Relaxed structures from a DFT study of the Σ13 (510)[001] symmetric tilt grain boundary in bcc W

They can include metastable forms and reference structures, such as a clean host or a free molecule. Learned potentials proposed many of the starting structures, and made any amorphous part.

One form of the boundary (W42), relaxed in r2SCAN:
{"group": "Cmcm", "cell": {"a": 3.169, "b": 16.159, "c": 26.636}, "sites": [["W", "4b", 0, 0.5, 0], ["W", "4c", 0, 0.3785, 0.75], ["W", "4c", 0, 0.4227, 0.25], ["W", "8f", 0, 0.0353, 0.1889], ["W", "8f", 0, 0.0763, 0.07], ["W", "8f", 0, 0.1148, 0.5474], ["W", "8f", 0, 0.1496, 0.6655], ["W", "8f", 0, 0.2346, 0.2018], ["W", "8f", 0, 0.2707, 0.0918], ["W", "8f", 0, 0.3078, 0.5231], ["W", "8f", 0, 0.3473, 0.6373], ["W", "8f", 0, 0.4616, 0.1183]]}

The boundary's supercell (W126), relaxed in r2SCAN:
126
Lattice="4.7535 8.0794 0 -4.7535 8.0794 0 0 0 26.6364" pbc="T T T"
W -2.378 5.898 -0.002
W 0.791 5.898 -0.002
W -0.793 13.977 -0.002
W 0.791 2.811 0.602
W -0.793 10.89 0.602
W 2.376 10.89 0.602
W -3.963 7.747 1.183
W -0.794 7.747 1.182
W 2.376 7.747 1.182
W -0.793 4.667 1.889
W 2.376 4.667 1.889
W 0.791 12.747 1.889
W -0.793 1.581 2.393
W -2.378 9.661 2.393
W 0.791 9.661 2.393
W -2.378 6.468 3.145
W 0.791 6.467 3.144
W -0.794 14.547 3.145
W 0.791 3.481 3.77
W -0.793 11.56 3.77
W 2.376 11.56 3.77
W -3.963 8.34 4.111
W -0.792 8.341 4.111
W 2.374 8.341 4.11
W -0.792 2.087 5.395
W -0.792 5.308 5.395
W 2.377 5.309 5.395
W -2.377 10.167 5.395
W 0.792 10.167 5.396
W 0.792 13.387 5.394
W -3.959 8.341 6.68
W -0.793 8.34 6.68
W 2.379 8.34 6.679
W 0.793 3.48 7.021
W -0.792 11.56 7.021
W 2.377 11.56 7.021
W -2.376 6.467 7.646
W 0.793 6.468 7.645
W -0.791 14.547 7.646
W -0.791 1.582 8.397
W -2.376 9.661 8.398
W 0.793 9.661 8.397
W -0.791 4.667 8.902
W 2.378 4.667 8.902
W 0.793 12.747 8.902
W -3.96 7.748 9.608
W -0.791 7.747 9.608
W 2.378 7.748 9.608
W 0.793 2.811 10.189
W -0.791 10.89 10.189
W 2.378 10.89 10.189
W -2.376 5.898 10.793
W 0.793 5.898 10.793
W -0.791 13.978 10.793
W -2.376 9.015 11.439
W 0.793 9.015 11.439
W 3.962 9.015 11.439
W -0.791 4.04 12.054
W -2.375 12.119 12.054
W 0.793 12.119 12.054
W -3.96 7.144 12.67
W -0.791 7.144 12.67
W 2.378 7.144 12.67
W 0.793 2.181 13.316
W -0.791 10.261 13.316
W 2.378 10.261 13.316
W -2.376 5.269 13.92
W 0.793 5.269 13.92
W -0.791 13.348 13.92
W -2.376 8.411 14.501
W 0.794 8.411 14.501
W 3.963 8.412 14.501
W -0.791 3.412 15.207
W -2.376 11.492 15.207
W 0.793 11.492 15.207
W -0.791 6.498 15.711
W 2.378 6.498 15.712
W 0.793 14.577 15.711
W 0.794 1.612 16.463
W -0.791 9.692 16.462
W 2.378 9.691 16.463
W -2.376 4.599 17.088
W 0.793 4.599 17.088
W -0.791 12.678 17.088
W -2.374 7.818 17.428
W 0.792 7.818 17.429
W 3.963 7.819 17.429
W -0.792 2.772 18.712
W -0.792 5.992 18.714
W 2.377 5.992 18.713
W -2.377 10.85 18.713
W 0.792 10.851 18.713
W 0.792 14.071 18.713
W -2.379 7.819 19.997
W 0.793 7.818 19.998
W 3.959 7.818 19.998
W -2.377 4.599 20.339
W 0.792 4.599 20.339
W -0.793 12.678 20.339
W 0.791 1.612 20.964
W -0.793 9.691 20.964
W 2.376 9.692 20.964
W -0.793 6.498 21.715
W 2.376 6.498 21.716
W 0.791 14.577 21.715
W -0.793 3.412 22.22
W -2.378 11.491 22.22
W 0.791 11.491 22.22
W -2.378 8.411 22.926
W 0.791 8.411 22.926
W 3.96 8.411 22.926
W -2.378 5.269 23.507
W 0.791 5.269 23.507
W -0.793 13.348 23.507
W 0.791 2.181 24.111
W -0.793 10.26 24.111
W 2.376 10.261 24.111
W -3.962 7.144 24.757
W -0.793 7.144 24.757
W 2.376 7.144 24.757
W -0.793 4.04 25.372
W 2.375 4.04 25.373
W 0.791 12.119 25.373
W -2.378 9.015 25.988
W 0.791 9.015 25.988
W 3.96 9.015 25.988

The cleaved cell (W42), relaxed in r2SCAN:
42
Lattice="3.169 0 0 -1.5845 8.0794 0 0 0 39.6364" pbc="T T F"
W 0.791 0.22 7.138
W 0.791 3.402 7.752
W 0.791 6.563 8.181
W 2.376 1.565 8.778
W -0.793 4.647 9.404
W -0.793 7.742 10.063
W 0.791 2.782 10.717
W 0.791 5.882 11.298
W 2.376 0.925 11.897
W 2.376 4.028 12.538
W -0.793 7.144 13.149
W 0.791 2.177 13.813
W 0.791 5.267 14.404
W 2.376 0.33 14.974
W 2.376 3.417 15.686
W -0.793 6.5 16.19
W 0.791 1.622 16.953
W 0.791 4.613 17.57
W 0.791 7.829 17.905
W 2.376 2.789 19.186
W -0.793 6.005 19.197
W 0.791 7.836 20.477
W 0.791 4.613 20.827
W 0.791 1.622 21.454
W -0.793 6.517 22.199
W 2.376 3.427 22.703
W 2.376 0.338 23.414
W 0.791 5.279 23.992
W 0.791 2.19 24.602
W -0.793 7.158 25.248
W 2.376 4.041 25.841
W 2.376 0.941 26.482
W 0.791 5.909 27.103
W 0.791 2.799 27.728
W -0.793 7.766 28.343
W -0.793 4.662 28.926
W 2.376 1.545 29.577
W 0.791 6.528 30.237
W 0.791 3.444 30.853
W 0.791 0.368 31.457
W -0.793 5.284 31.888
W 2.376 2.108 32.498

The cleaved cell (W42), relaxed in r2SCAN:
42
Lattice="3.169 0 0 -1.5845 8.0794 0 0 0 39.6364" pbc="T T F"
W 2.376 2.132 6.869
W 0.791 0.339 7.918
W 0.791 3.37 8.485
W 0.791 6.548 9.1
W 2.376 1.554 9.731
W -0.793 4.659 10.292
W -0.793 7.745 10.941
W 0.791 2.798 11.592
W 0.791 5.886 12.196
W 2.376 0.929 12.804
W 2.376 4.034 13.437
W -0.793 7.147 14.036
W 0.791 2.18 14.698
W 0.791 5.268 15.301
W 2.376 0.33 15.872
W 2.376 3.416 16.58
W -0.793 6.502 17.084
W 0.791 1.619 17.846
W 0.791 4.607 18.465
W 0.791 7.828 18.805
W 2.376 2.788 20.086
W -0.793 6.005 20.089
W 0.791 7.832 21.378
W 0.791 4.61 21.721
W 0.791 1.624 22.347
W -0.793 6.511 23.089
W 2.376 3.424 23.601
W 2.376 0.34 24.312
W 0.791 5.277 24.888
W 0.791 2.189 25.49
W -0.793 7.151 26.13
W 2.376 4.04 26.74
W 2.376 0.939 27.384
W 0.791 5.902 28.002
W 0.791 2.789 28.609
W -0.793 7.768 29.199
W -0.793 4.65 29.844
W 2.376 1.555 30.511
W 0.791 6.549 31.128
W 0.791 3.472 31.723
W 0.791 0.31 32.162
W -0.793 5.212 32.767
